Relaxed crystal structures

Ba3Cd4O7 (C2/m), relaxed in r2SCAN:
{"group": "C2/m", "cell": {"a": 12.512, "b": 3.661, "c": 10.101, "beta": 90.7}, "sites": [["Ba", "2a", 0, 0, 0], ["Ba", "4i", 0.1313, 0, 0.3912], ["Cd", "4i", 0.7334, 0, 0.1307], ["Cd", "4i", 0.5943, 0, 0.6992], ["O", "4i", 0.5657, 0, 0.2002], ["O", "2d", 0, 0.5, 0.5], ["O", "4i", 0.6677, 0, 0.9136], ["O", "4i", 0.8032, 0, 0.348]]}

Ba2Cd3O5 (C2/m), relaxed in r2SCAN:
{"group": "C2/m", "cell": {"a": 12.526, "b": 3.637, "c": 14.463, "beta": 96.18}, "sites": [["Ba", "4i", 0.0484, 0, 0.8523], ["Ba", "4i", 0.142, 0, 0.5765], ["Cd", "4i", 0.77, 0, 0.7595], ["Cd", "4i", 0.6695, 0, 0.056], ["Cd", "4i", 0.5743, 0, 0.3596], ["O", "2b", 0, 0.5, 0], ["O", "2d", 0, 0.5, 0.5], ["O", "4i", 0.5951, 0, 0.7106], ["O", "4i", 0.6245, 0, 0.208], ["O", "4i", 0.7235, 0, 0.9089], ["O", "4i", 0.8179, 0, 0.6073]]}

Ba2Cd3O5 (Immm), relaxed in r2SCAN:
{"group": "Immm", "cell": {"a": 3.604, "b": 4.5, "c": 20.193}, "sites": [["Ba", "4i", 0, 0, 0.1824], ["Cd", "2a", 0, 0, 0], ["Cd", "4i", 0, 0, 0.4206], ["O", "2d", 0.5, 0, 0.5], ["O", "4j", 0.5, 0, 0.0781], ["O", "4i", 0, 0, 0.3108]]}

Ba2Cd3O5 (C2/m), relaxed in r2SCAN:
{"group": "C2/m", "cell": {"a": 12.523, "b": 3.638, "c": 28.931, "beta": 96.2}, "sites": [["Ba", "2a", 0, 0, 0], ["Ba", "2c", 0, 0, 0.5], ["Ba", "4i", 0.0933, 0, 0.8623], ["Ba", "4i", 0.0971, 0, 0.3521], ["Ba", "4i", 0.1908, 0, 0.2142], ["Cd", "4i", 0.7206, 0, 0.954], ["Cd", "4i", 0.6234, 0, 0.1058], ["Cd", "4i", 0.8187, 0, 0.3057], ["Cd", "4i", 0.719, 0, 0.4538], ["Cd", "4i", 0.6203, 0, 0.6021], ["Cd", "4i", 0.5255, 0, 0.7539], ["O", "4i", 0.5464, 0, 0.9294], ["O", "4i", 0.4512, 0, 0.8241], ["O", "4i", 0.6754, 0, 0.0302], ["O", "4i", 0.769, 0, 0.8776], ["O", "4i", 0.549, 0, 0.4258], ["O", "4i", 0.6439, 0, 0.2812], ["O", "4i", 0.8667, 0, 0.2296], ["O", "4i", 0.7725, 0, 0.3805], ["O", "4i", 0.6724, 0, 0.5282], ["O", "4i", 0.5759, 0, 0.6781]]}
